Relaxed structures from a DFT study of the bcc Mo(110) / 2 atomic planes of hcp Ti(0001) / bcc Mo(110) junction

They can include metastable forms and reference structures, such as a clean host or a free molecule. Learned potentials proposed many of the starting structures, and made any amorphous part.

The stack (Mo150Ti28), relaxed in r2SCAN under constraints:
178
Lattice="7.7343 0 0 0 13.5799 0 0 0 38" pbc="T T F"
Mo 3.867 0 6.5
Mo 6.445 0.905 6.5
Mo 1.289 1.811 6.5
Mo 3.867 2.716 6.5
Mo 6.445 3.621 6.5
Mo 1.289 4.527 6.5
Mo 3.867 5.432 6.5
Mo 6.445 6.337 6.5
Mo 1.289 7.243 6.5
Mo 3.867 8.148 6.5
Mo 6.445 9.053 6.5
Mo 1.289 9.959 6.5
Mo 3.867 10.864 6.5
Mo 6.445 11.769 6.5
Mo 1.289 12.675 6.5
Mo 0 0 8.731
Mo 2.578 0.905 8.731
Mo 5.156 1.811 8.731
Mo 0 2.716 8.731
Mo 2.578 3.621 8.731
Mo 5.156 4.527 8.731
Mo 0 5.432 8.731
Mo 2.578 6.337 8.731
Mo 5.156 7.243 8.731
Mo 0 8.148 8.731
Mo 2.578 9.053 8.731
Mo 5.156 9.959 8.731
Mo 0 10.864 8.731
Mo 2.578 11.769 8.731
Mo 5.156 12.675 8.731
Mo 3.864 -0.001 10.974
Mo 6.444 0.903 10.973
Mo 1.29 1.805 10.969
Mo 3.87 2.71 10.966
Mo 6.451 3.614 10.961
Mo 1.292 4.522 10.962
Mo 3.865 5.424 10.954
Mo 6.443 6.334 10.956
Mo 1.29 7.244 10.956
Mo 3.869 8.153 10.959
Mo 6.447 9.061 10.954
Mo 1.287 9.964 10.963
Mo 3.859 10.87 10.962
Mo 6.439 11.772 10.969
Mo 1.283 12.677 10.97
Mo 5.157 7.247 13.148
Mo 2.576 0.904 13.209
Mo 5.161 1.811 13.207
Mo 0.007 2.719 13.208
Mo 2.582 3.618 13.192
Mo 5.166 4.525 13.182
Mo 0.008 5.433 13.176
Mo 2.583 6.346 13.171
Mo 0.001 8.144 13.165
Mo 2.569 9.052 13.184
Mo 5.142 9.955 13.193
Mo 7.722 10.863 13.199
Mo 2.563 11.761 13.212
Mo 5.145 12.669 13.21
Mo 7.727 13.576 13.213
Mo 3.916 5.43 15.329
Mo 6.38 9.066 15.343
Mo 6.446 0.908 15.42
Mo 1.306 1.817 15.411
Mo 3.903 2.731 15.408
Mo 6.49 3.643 15.409
Mo 1.35 4.544 15.389
Mo 6.468 6.34 15.368
Mo 1.29 7.25 15.387
Mo 3.855 8.142 15.419
Mo 1.216 9.933 15.413
Mo 3.81 10.84 15.421
Mo 6.402 11.757 15.425
Mo 1.253 12.664 15.413
Mo 3.853 13.578 15.413
Ti 2.586 0.935 17.624
Ti 5.181 1.889 17.637
Ti 0.079 2.76 17.628
Ti 2.715 3.724 17.633
Ti 5.359 4.774 17.632
Ti 0.376 5.506 17.637
Ti 3.12 6.53 17.62
Ti 7.06 7.891 17.596
Ti 2.503 11.742 17.619
Ti 5.101 12.647 17.617
Ti 2.119 8.987 17.718
Ti 4.888 9.778 17.671
Ti 7.59 10.716 17.695
Ti 7.717 13.537 17.66
Ti 6.395 6.244 19.938
Ti 4.131 7.972 19.914
Ti 6.172 0.62 20.005
Ti 1.07 1.491 19.996
Ti 3.664 2.445 20.008
Ti 6.268 3.422 19.973
Ti 1.149 4.312 20.016
Ti 3.747 5.218 20.013
Ti 1.362 7.182 19.961
Ti 6.924 9.068 20.037
Ti 3.13 10.43 20.012
Ti 5.875 11.453 19.996
Ti 0.891 12.185 20
Ti 3.535 13.236 20
Mo 2.347 0.648 22.224
Mo 4.944 1.563 22.221
Mo 7.538 2.471 22.213
Mo 2.397 3.381 22.22
Mo 4.997 4.295 22.219
Mo 7.583 5.202 22.208
Mo 2.44 6.12 22.212
Mo 5.034 7.026 22.219
Mo 2.395 8.818 22.213
Mo 4.961 9.71 22.245
Mo 4.901 12.415 22.243
Mo 7.494 13.316 22.224
Mo 7.605 7.893 22.289
Mo 7.516 10.619 22.264
Mo 2.334 11.529 22.304
Mo 6.244 0.662 24.424
Mo 1.09 1.569 24.426
Mo 3.675 2.477 24.423
Mo 6.259 3.384 24.42
Mo 1.106 4.292 24.422
Mo 3.688 5.2 24.421
Mo 6.263 6.097 24.434
Mo 1.109 7.005 24.44
Mo 3.682 7.908 24.449
Mo 3.669 13.342 24.44
Mo 6.25 8.817 24.468
Mo 1.094 9.714 24.485
Mo 3.668 10.615 24.461
Mo 6.244 11.527 24.457
Mo 1.085 12.435 24.451
Mo 2.382 0.673 26.667
Mo 4.963 1.577 26.664
Mo 7.543 2.479 26.66
Mo 2.389 3.384 26.659
Mo 4.97 4.286 26.663
Mo 7.548 5.19 26.664
Mo 2.394 6.093 26.671
Mo 4.965 6.998 26.67
Mo 7.54 7.901 26.679
Mo 2.383 8.81 26.674
Mo 4.963 9.719 26.677
Mo 7.544 10.629 26.677
Mo 2.388 11.538 26.678
Mo 4.961 12.441 26.671
Mo 7.536 13.348 26.672
Mo 6.255 0.67 28.902
Mo 1.099 1.575 28.902
Mo 3.677 2.48 28.902
Mo 6.255 3.386 28.902
Mo 1.099 4.291 28.902
Mo 3.677 5.196 28.902
Mo 6.255 6.102 28.902
Mo 1.099 7.007 28.902
Mo 3.677 7.912 28.902
Mo 6.255 8.818 28.902
Mo 1.099 9.723 28.902
Mo 3.677 10.628 28.902
Mo 6.255 11.534 28.902
Mo 1.099 12.439 28.902
Mo 3.677 13.344 28.902
Mo 2.388 0.67 31.133
Mo 4.966 1.575 31.133
Mo 7.544 2.48 31.133
Mo 2.388 3.386 31.133
Mo 4.966 4.291 31.133
Mo 7.544 5.196 31.133
Mo 2.388 6.102 31.133
Mo 4.966 7.007 31.133
Mo 7.544 7.912 31.133
Mo 2.388 8.818 31.133
Mo 4.966 9.723 31.133
Mo 7.544 10.628 31.133
Mo 2.388 11.534 31.133
Mo 4.966 12.439 31.133
Mo 7.544 13.344 31.133

The stack (Mo150Ti28), relaxed in r2SCAN under constraints:
178
Lattice="7.7343 0 0 0 13.5799 0 0 0 38" pbc="T T F"
Mo 3.867 0 6.5
Mo 6.445 0.905 6.5
Mo 1.289 1.811 6.5
Mo 3.867 2.716 6.5
Mo 6.445 3.621 6.5
Mo 1.289 4.527 6.5
Mo 3.867 5.432 6.5
Mo 6.445 6.337 6.5
Mo 1.289 7.243 6.5
Mo 3.867 8.148 6.5
Mo 6.445 9.053 6.5
Mo 1.289 9.959 6.5
Mo 3.867 10.864 6.5
Mo 6.445 11.769 6.5
Mo 1.289 12.675 6.5
Mo 0 0 8.731
Mo 2.578 0.905 8.731
Mo 5.156 1.811 8.731
Mo 0 2.716 8.731
Mo 2.578 3.621 8.731
Mo 5.156 4.527 8.731
Mo 0 5.432 8.731
Mo 2.578 6.337 8.731
Mo 5.156 7.243 8.731
Mo 0 8.148 8.731
Mo 2.578 9.053 8.731
Mo 5.156 9.959 8.731
Mo 0 10.864 8.731
Mo 2.578 11.769 8.731
Mo 5.156 12.675 8.731
Mo 3.867 -0.001 10.973
Mo 6.448 0.901 10.969
Mo 1.293 1.805 10.968
Mo 3.873 2.709 10.963
Mo 6.445 3.615 10.962
Mo 1.286 4.518 10.956
Mo 3.864 5.427 10.958
Mo 6.445 6.336 10.956
Mo 1.291 7.246 10.956
Mo 3.868 8.154 10.953
Mo 6.441 9.057 10.961
Mo 1.281 9.964 10.962
Mo 3.861 10.867 10.968
Mo 6.441 11.772 10.969
Mo 1.287 12.675 10.973
Mo 2.583 0.906 13.212
Mo 5.163 1.815 13.211
Mo 0.005 2.713 13.195
Mo 2.589 3.621 13.19
Mo 5.164 4.528 13.182
Mo 0.004 5.437 13.164
Mo 2.577 6.335 13.15
Mo 5.151 7.234 13.165
Mo 7.721 8.143 13.18
Mo 2.562 9.05 13.187
Mo 5.144 9.956 13.192
Mo 7.72 10.855 13.206
Mo 2.566 11.764 13.209
Mo 5.15 12.673 13.209
Mo 0 13.578 13.21
Mo 1.346 4.514 15.337
Mo 3.802 8.148 15.343
Mo 3.868 0 15.417
Mo 6.469 0.91 15.414
Mo 1.328 1.817 15.416
Mo 3.92 2.736 15.414
Mo 6.513 3.637 15.39
Mo 3.881 5.444 15.401
Mo 6.442 6.334 15.394
Mo 1.265 7.233 15.395
Mo 6.373 9.026 15.397
Mo 1.23 9.931 15.417
Mo 3.816 10.852 15.406
Mo 6.413 11.756 15.408
Mo 1.277 12.665 15.418
Ti 0.003 0.011 17.634
Ti 2.608 0.952 17.647
Ti 5.244 1.865 17.628
Ti 0.166 2.822 17.65
Ti 4.564 7.05 17.621
Ti 4.999 9.868 17.617
Ti 7.64 10.805 17.615
Ti 5.128 12.661 17.627
Ti 2.843 3.826 17.657
Ti 5.601 4.636 17.658
Ti 0.714 5.642 17.65
Ti 7.33 8.039 17.664
Ti 2.321 8.854 17.655
Ti 2.526 11.689 17.66
Ti 6.195 0.559 20.006
Ti 1.07 1.489 20.012
Ti 3.672 2.461 19.98
Ti 6.292 3.345 20.025
Ti 1.199 4.281 20.023
Ti 3.877 5.296 19.985
Ti 6.602 6.111 19.975
Ti 1.633 7.1 20.019
Ti 5.483 8.507 19.989
Ti 0.597 9.514 19.982
Ti 3.354 10.324 19.982
Ti 6.031 11.328 19.99
Ti 0.953 12.285 20.012
Ti 3.59 13.198 19.993
Mo 2.329 0.569 22.222
Mo 4.92 1.484 22.221
Mo 7.519 2.393 22.231
Mo 2.381 3.297 22.233
Mo 4.968 4.218 22.223
Mo 7.559 5.123 22.242
Mo 4.933 6.916 22.244
Mo 7.49 7.816 22.245
Mo 2.317 8.706 22.239
Mo 7.418 10.512 22.25
Mo 2.277 11.413 22.225
Mo 4.869 12.333 22.224
Mo 7.463 13.239 22.226
Mo 2.395 6.001 22.296
Mo 4.852 9.635 22.302
Mo 6.199 0.573 24.43
Mo 1.049 1.478 24.43
Mo 3.633 2.387 24.43
Mo 6.213 3.296 24.434
Mo 1.055 4.195 24.447
Mo 3.609 10.53 24.45
Mo 6.194 11.438 24.444
Mo 1.035 12.336 24.429
Mo 3.615 13.245 24.427
Mo 3.636 5.101 24.452
Mo 6.212 6.008 24.459
Mo 1.048 6.917 24.474
Mo 3.621 7.816 24.489
Mo 6.195 8.713 24.475
Mo 1.035 9.623 24.458
Mo 2.333 0.575 26.667
Mo 4.913 1.478 26.667
Mo 7.494 2.381 26.671
Mo 2.339 3.286 26.672
Mo 4.919 4.19 26.678
Mo 7.493 5.096 26.678
Mo 2.333 5.999 26.686
Mo 4.909 6.907 26.684
Mo 7.489 7.817 26.683
Mo 2.336 8.727 26.682
Mo 4.914 9.635 26.684
Mo 7.49 10.539 26.678
Mo 2.327 11.444 26.677
Mo 4.907 12.348 26.672
Mo 7.487 13.253 26.671
Mo 6.203 0.577 28.909
Mo 1.047 1.482 28.909
Mo 3.625 2.388 28.909
Mo 6.203 3.293 28.909
Mo 1.047 4.198 28.909
Mo 3.625 5.104 28.909
Mo 6.203 6.009 28.909
Mo 1.047 6.914 28.909
Mo 3.625 7.82 28.909
Mo 6.203 8.725 28.909
Mo 1.047 9.63 28.909
Mo 3.625 10.536 28.909
Mo 6.203 11.441 28.909
Mo 1.047 12.346 28.909
Mo 3.625 13.252 28.909
Mo 2.336 0.577 31.14
Mo 4.914 1.482 31.14
Mo 7.492 2.388 31.14
Mo 2.336 3.293 31.14
Mo 4.914 4.198 31.14
Mo 7.492 5.104 31.14
Mo 2.336 6.009 31.14
Mo 4.914 6.914 31.14
Mo 7.492 7.82 31.14
Mo 2.336 8.725 31.14
Mo 4.914 9.63 31.14
Mo 7.492 10.536 31.14
Mo 2.336 11.441 31.14
Mo 4.914 12.346 31.14
Mo 7.492 13.252 31.14

The stack (Mo150Ti28), relaxed in r2SCAN under constraints:
178
Lattice="7.7343 0 0 0 13.5799 0 0 0 38" pbc="T T F"
Mo 3.867 0 6.5
Mo 6.445 0.905 6.5
Mo 1.289 1.811 6.5
Mo 3.867 2.716 6.5
Mo 6.445 3.621 6.5
Mo 1.289 4.527 6.5
Mo 3.867 5.432 6.5
Mo 6.445 6.337 6.5
Mo 1.289 7.243 6.5
Mo 3.867 8.148 6.5
Mo 6.445 9.053 6.5
Mo 1.289 9.959 6.5
Mo 3.867 10.864 6.5
Mo 6.445 11.769 6.5
Mo 1.289 12.675 6.5
Mo 0 0 8.731
Mo 2.578 0.905 8.731
Mo 5.156 1.811 8.731
Mo 0 2.716 8.731
Mo 2.578 3.621 8.731
Mo 5.156 4.527 8.731
Mo 0 5.432 8.731
Mo 2.578 6.337 8.731
Mo 5.156 7.243 8.731
Mo 0 8.148 8.731
Mo 2.578 9.053 8.731
Mo 5.156 9.959 8.731
Mo 0 10.864 8.731
Mo 2.578 11.769 8.731
Mo 5.156 12.675 8.731
Mo 3.865 0.005 10.969
Mo 6.446 0.907 10.973
Mo 1.292 1.811 10.973
Mo 3.872 2.714 10.969
Mo 6.452 3.619 10.968
Mo 1.298 4.522 10.962
Mo 3.871 5.429 10.961
Mo 6.445 6.332 10.954
Mo 1.287 7.24 10.956
Mo 3.868 8.15 10.957
Mo 6.449 9.059 10.958
Mo 1.293 9.968 10.956
Mo 3.868 10.871 10.962
Mo 6.44 11.777 10.963
Mo 1.286 12.681 10.968
Mo 7.73 0.001 13.213
Mo 2.58 0.909 13.21
Mo 5.164 1.814 13.21
Mo 0.014 2.723 13.21
Mo 2.593 3.631 13.207
Mo 5.17 4.531 13.193
Mo 0.017 5.437 13.188
Mo 2.592 6.344 13.181
Mo 5.163 7.253 13.165
Mo 0.002 8.152 13.151
Mo 2.576 9.049 13.165
Mo 5.15 9.958 13.182
Mo 7.725 10.866 13.19
Mo 2.574 11.774 13.196
Mo 5.15 12.672 13.211
Mo 6.512 6.34 15.344
Mo 1.234 9.974 15.338
Mo 6.446 0.908 15.418
Mo 1.303 1.822 15.419
Mo 3.901 2.731 15.409
Mo 6.498 3.635 15.407
Mo 1.35 4.556 15.418
Mo 3.942 5.462 15.398
Mo 1.315 7.254 15.396
Mo 3.872 8.153 15.395
Mo 6.433 9.044 15.401
Mo 3.8 10.85 15.391
Mo 6.394 11.751 15.415
Mo 1.251 12.671 15.417
Mo 3.845 13.577 15.415
Ti 2.576 0.895 17.636
Ti 5.185 1.825 17.63
Ti 2.674 3.681 17.617
Ti 5.315 4.618 17.619
Ti 5.753 7.437 17.623
Ti 5.068 12.621 17.63
Ti 7.705 13.534 17.648
Ti 0.054 2.797 17.661
Ti 0.26 5.63 17.656
Ti 2.985 6.448 17.666
Ti 1.864 8.844 17.652
Ti 4.712 9.849 17.659
Ti 7.469 10.659 17.659
Ti 2.412 11.663 17.651
Ti 4.117 0.346 20.007
Ti 6.722 1.287 19.995
Ti 1.625 2.201 20.013
Ti 4.281 3.158 19.992
Ti 6.959 4.161 19.984
Ti 1.982 4.972 19.984
Ti 4.831 5.978 19.991
Ti 0.941 7.384 20.02
Ti 3.708 8.373 19.977
Ti 6.433 9.19 19.987
Ti 1.378 10.203 20.025
Ti 4.019 11.14 20.026
Ti 6.639 12.024 19.982
Ti 1.508 12.996 20.014
Mo 0.248 0.335 22.225
Mo 2.848 1.245 22.229
Mo 5.442 2.151 22.226
Mo 0.3 3.071 22.228
Mo 0.26 5.777 22.242
Mo 2.821 6.668 22.248
Mo 5.378 7.568 22.247
Mo 2.752 9.36 22.245
Mo 5.343 10.265 22.225
Mo 0.195 11.187 22.236
Mo 2.792 12.091 22.234
Mo 5.391 13 22.224
Mo 2.893 3.972 22.253
Mo 5.459 4.848 22.306
Mo 0.181 8.482 22.299
Mo 4.113 0.331 24.433
Mo 6.696 1.239 24.43
Mo 1.542 2.148 24.432
Mo 4.118 3.046 24.447
Mo 4.099 11.189 24.437
Mo 6.679 12.098 24.433
Mo 1.528 13.006 24.433
Mo 6.702 3.954 24.453
Mo 1.543 4.862 24.461
Mo 4.117 5.771 24.478
Mo 6.69 6.669 24.492
Mo 1.529 7.567 24.478
Mo 4.1 8.476 24.462
Mo 6.675 9.383 24.456
Mo 1.522 10.289 24.45
Mo 0.245 0.331 26.67
Mo 2.825 1.233 26.674
Mo 5.405 2.138 26.675
Mo 0.251 3.042 26.68
Mo 2.823 3.947 26.681
Mo 5.398 4.85 26.687
Mo 0.242 5.759 26.685
Mo 2.823 6.668 26.686
Mo 5.403 7.578 26.687
Mo 0.245 8.486 26.69
Mo 2.819 9.389 26.682
Mo 5.393 10.296 26.681
Mo 0.239 11.199 26.675
Mo 2.818 12.104 26.674
Mo 5.399 13.007 26.67
Mo 4.11 0.329 28.912
Mo 6.688 1.235 28.912
Mo 1.532 2.14 28.912
Mo 4.11 3.045 28.912
Mo 6.688 3.951 28.912
Mo 1.532 4.856 28.912
Mo 4.11 5.761 28.912
Mo 6.688 6.667 28.912
Mo 1.532 7.572 28.912
Mo 4.11 8.477 28.912
Mo 6.688 9.383 28.912
Mo 1.532 10.288 28.912
Mo 4.11 11.193 28.912
Mo 6.688 12.099 28.912
Mo 1.532 13.004 28.912
Mo 0.243 0.329 31.143
Mo 2.821 1.235 31.143
Mo 5.399 2.14 31.143
Mo 0.243 3.045 31.143
Mo 2.821 3.951 31.143
Mo 5.399 4.856 31.143
Mo 0.243 5.761 31.143
Mo 2.821 6.667 31.143
Mo 5.399 7.572 31.143
Mo 0.243 8.477 31.143
Mo 2.821 9.383 31.143
Mo 5.399 10.288 31.143
Mo 0.243 11.193 31.143
Mo 2.821 12.099 31.143
Mo 5.399 13.004 31.143

One of the parted halves (Mo75Ti28), relaxed in r2SCAN with the first 30 atoms held:
103
Lattice="7.7343 0 0 0 13.5799 0 0 0 38" pbc="T T F"
Mo 3.867 0 6.5
Mo 6.445 0.905 6.5
Mo 1.289 1.811 6.5
Mo 3.867 2.716 6.5
Mo 6.445 3.621 6.5
Mo 1.289 4.527 6.5
Mo 3.867 5.432 6.5
Mo 6.445 6.337 6.5
Mo 1.289 7.243 6.5
Mo 3.867 8.148 6.5
Mo 6.445 9.053 6.5
Mo 1.289 9.959 6.5
Mo 3.867 10.864 6.5
Mo 6.445 11.769 6.5
Mo 1.289 12.675 6.5
Mo 0 0 8.731
Mo 2.578 0.905 8.731
Mo 5.156 1.811 8.731
Mo 0 2.716 8.731
Mo 2.578 3.621 8.731
Mo 5.156 4.527 8.731
Mo 0 5.432 8.731
Mo 2.578 6.337 8.731
Mo 5.156 7.243 8.731
Mo 0 8.148 8.731
Mo 2.578 9.053 8.731
Mo 5.156 9.959 8.731
Mo 0 10.864 8.731
Mo 2.578 11.769 8.731
Mo 5.156 12.675 8.731
Mo 6.446 0.902 10.965
Mo 1.291 1.808 10.966
Mo 3.867 2.712 10.963
Mo 6.446 3.617 10.957
Mo 1.291 4.527 10.962
Mo 3.868 5.43 10.958
Mo 6.446 6.34 10.959
Mo 1.292 7.247 10.96
Mo 3.868 8.151 10.969
Mo 6.447 9.057 10.963
Mo 1.29 9.961 10.969
Mo 3.866 10.864 10.968
Mo 6.445 11.769 10.97
Mo 1.289 12.675 10.97
Mo 3.867 13.576 10.968
Mo 0.003 0.001 13.205
Mo 2.582 0.903 13.203
Mo 5.162 1.811 13.185
Mo 0.003 2.71 13.185
Mo 2.581 3.616 13.193
Mo 5.16 4.529 13.171
Mo 0.001 5.425 13.163
Mo 2.577 6.34 13.197
Mo 5.152 7.246 13.179
Mo 7.73 8.145 13.191
Mo 2.573 9.057 13.2
Mo 5.157 9.956 13.21
Mo 7.73 10.863 13.205
Mo 2.58 11.768 13.206
Mo 5.165 12.679 13.201
Mo 3.886 0.01 15.404
Mo 6.479 0.915 15.41
Mo 1.303 1.791 15.425
Mo 3.881 2.724 15.387
Mo 6.455 3.615 15.37
Mo 1.284 4.492 15.384
Mo 3.858 5.456 15.369
Mo 6.428 6.331 15.369
Mo 1.267 7.232 15.371
Mo 6.414 9.038 15.39
Mo 1.279 9.943 15.422
Mo 3.867 10.863 15.398
Mo 6.455 11.78 15.41
Mo 1.296 12.667 15.425
Mo 3.853 8.155 15.46
Ti 5.204 2.011 17.629
Ti 5.141 4.802 17.566
Ti 0.035 5.26 17.59
Ti 2.511 6.285 17.558
Ti 7.562 7.935 17.607
Ti 5.16 10.017 17.62
Ti 2.681 0.885 17.703
Ti 2.646 3.618 17.659
Ti 0.016 10.741 17.673
Ti 2.65 11.729 17.67
Ti 5.166 12.802 17.654
Ti 0.117 2.591 17.809
Ti 2.423 9.037 17.752
Ti 0.094 13.445 17.817
Ti 4.857 7.462 18.053
Ti 6.184 0.796 19.786
Ti 6.203 3.629 19.81
Ti 3.75 5.353 19.8
Ti 1.463 7.345 19.819
Ti 6.817 9.191 19.786
Ti 3.669 2.424 19.92
Ti 1.229 4.397 19.88
Ti 6.718 6.281 19.916
Ti 3.705 10.128 19.853
Ti 6.084 11.64 19.897
Ti 1.146 11.728 19.883
Ti 1.212 1.232 19.96
Ti 3.625 13.058 19.971

One of the parted halves (Mo75Ti28, net moment 14.5 μB), relaxed in r2SCAN with the first 30 atoms held:
103
Lattice="7.7343 0 0 0 13.5799 0 0 0 38" pbc="T T F"
Mo 3.867 0 6.5
Mo 6.445 0.905 6.5
Mo 1.289 1.811 6.5
Mo 3.867 2.716 6.5
Mo 6.445 3.621 6.5
Mo 1.289 4.527 6.5
Mo 3.867 5.432 6.5
Mo 6.445 6.337 6.5
Mo 1.289 7.243 6.5
Mo 3.867 8.148 6.5
Mo 6.445 9.053 6.5
Mo 1.289 9.959 6.5
Mo 3.867 10.864 6.5
Mo 6.445 11.769 6.5
Mo 1.289 12.675 6.5
Mo 0 0 8.731
Mo 2.578 0.905 8.731
Mo 5.156 1.811 8.731
Mo 0 2.716 8.731
Mo 2.578 3.621 8.731
Mo 5.156 4.527 8.731
Mo 0 5.432 8.731
Mo 2.578 6.337 8.731
Mo 5.156 7.243 8.731
Mo 0 8.148 8.731
Mo 2.578 9.053 8.731
Mo 5.156 9.959 8.731
Mo 0 10.864 8.731
Mo 2.578 11.769 8.731
Mo 5.156 12.675 8.731
Mo 3.867 0 10.966
Mo 6.446 0.906 10.961
Mo 1.29 1.81 10.965
Mo 3.866 2.715 10.963
Mo 6.445 3.619 10.96
Mo 1.29 4.526 10.963
Mo 3.867 5.43 10.963
Mo 6.445 6.338 10.963
Mo 1.29 7.244 10.963
Mo 3.868 8.148 10.967
Mo 6.446 9.055 10.963
Mo 1.289 9.96 10.968
Mo 3.866 10.864 10.965
Mo 6.445 11.77 10.965
Mo 1.289 12.676 10.968
Mo 0.005 0.001 13.195
Mo 2.583 0.905 13.197
Mo 5.162 1.818 13.186
Mo 0.001 2.71 13.184
Mo 2.579 3.619 13.194
Mo 5.153 4.53 13.183
Mo 7.726 5.42 13.178
Mo 2.57 6.337 13.194
Mo 5.151 7.242 13.189
Mo 7.725 8.142 13.195
Mo 2.576 9.055 13.191
Mo 5.161 9.961 13.2
Mo 0.001 10.865 13.202
Mo 2.583 11.772 13.198
Mo 5.167 12.685 13.188
Mo 3.88 0.014 15.396
Mo 6.468 0.913 15.405
Mo 1.287 1.787 15.415
Mo 3.873 2.729 15.392
Mo 6.44 3.622 15.403
Mo 1.269 4.504 15.387
Mo 3.868 5.451 15.404
Mo 6.412 6.322 15.4
Mo 1.266 7.227 15.373
Mo 3.862 8.153 15.421
Mo 6.431 9.043 15.39
Mo 1.286 9.959 15.406
Mo 3.883 10.876 15.385
Mo 6.468 11.785 15.406
Mo 1.301 12.67 15.424
Ti 5.172 1.972 17.633
Ti 2.576 3.634 17.576
Ti 7.72 5.268 17.64
Ti 2.489 6.324 17.582
Ti 7.621 7.98 17.599
Ti 2.514 9.069 17.596
Ti 5.201 10.055 17.61
Ti 5.194 12.824 17.639
Ti 2.634 0.915 17.689
Ti 0.078 10.726 17.733
Ti 2.702 11.76 17.696
Ti 0.062 2.583 17.768
Ti 5.089 4.704 17.756
Ti 0.091 13.433 17.825
Ti 4.941 7.448 17.929
Ti 1.507 7.621 19.815
Ti 3.711 10.092 19.839
Ti 6.218 0.833 19.93
Ti 3.743 2.69 19.857
Ti 1.325 4.413 19.885
Ti 6.677 6.388 19.91
Ti 6.757 9.2 19.857
Ti 6.097 11.676 19.889
Ti 3.643 13.259 19.927
Ti 1.208 1.373 19.995
Ti 6.406 3.61 19.992
Ti 3.831 5.75 19.953
Ti 1.187 11.805 19.966

One of the parted halves (Mo75), relaxed in r2SCAN with the first 30 atoms held:
75
Lattice="7.7343 0 0 0 13.5799 0 0 0 38" pbc="T T F"
Mo 6.255 0.67 28.902
Mo 1.099 1.575 28.902
Mo 3.677 2.48 28.902
Mo 6.255 3.386 28.902
Mo 1.099 4.291 28.902
Mo 3.677 5.196 28.902
Mo 6.255 6.102 28.902
Mo 1.099 7.007 28.902
Mo 3.677 7.912 28.902
Mo 6.255 8.818 28.902
Mo 1.099 9.723 28.902
Mo 3.677 10.628 28.902
Mo 6.255 11.534 28.902
Mo 1.099 12.439 28.902
Mo 3.677 13.344 28.902
Mo 2.388 0.67 31.133
Mo 4.966 1.575 31.133
Mo 7.544 2.48 31.133
Mo 2.388 3.386 31.133
Mo 4.966 4.291 31.133
Mo 7.544 5.196 31.133
Mo 2.388 6.102 31.133
Mo 4.966 7.007 31.133
Mo 7.544 7.912 31.133
Mo 2.388 8.818 31.133
Mo 4.966 9.723 31.133
Mo 7.544 10.628 31.133
Mo 2.388 11.534 31.133
Mo 4.966 12.439 31.133
Mo 7.544 13.344 31.133
Mo 2.388 0.67 22.304
Mo 4.966 1.575 22.304
Mo 7.543 2.481 22.304
Mo 2.387 3.387 22.304
Mo 4.966 4.292 22.304
Mo 7.544 5.196 22.304
Mo 2.387 6.102 22.304
Mo 4.965 7.008 22.304
Mo 7.543 7.913 22.304
Mo 2.388 8.818 22.304
Mo 4.967 9.723 22.304
Mo 7.544 10.629 22.304
Mo 2.387 11.534 22.304
Mo 4.965 12.439 22.304
Mo 7.544 13.344 22.304
Mo 6.255 0.67 24.428
Mo 1.098 1.575 24.428
Mo 3.677 2.481 24.428
Mo 6.255 3.386 24.428
Mo 1.099 4.291 24.428
Mo 3.677 5.197 24.428
Mo 6.255 6.102 24.428
Mo 1.098 7.007 24.428
Mo 3.677 7.912 24.428
Mo 6.255 8.818 24.428
Mo 1.099 9.723 24.428
Mo 3.677 10.629 24.428
Mo 6.255 11.534 24.428
Mo 1.098 12.439 24.428
Mo 3.676 13.345 24.428
Mo 2.388 0.67 26.671
Mo 4.966 1.575 26.671
Mo 7.544 2.48 26.671
Mo 2.388 3.386 26.671
Mo 4.966 4.291 26.671
Mo 7.544 5.196 26.671
Mo 2.388 6.102 26.671
Mo 4.966 7.007 26.671
Mo 7.544 7.913 26.671
Mo 2.388 8.818 26.671
Mo 4.966 9.723 26.671
Mo 7.544 10.629 26.671
Mo 2.387 11.534 26.671
Mo 4.966 12.439 26.671
Mo 7.544 13.344 26.671
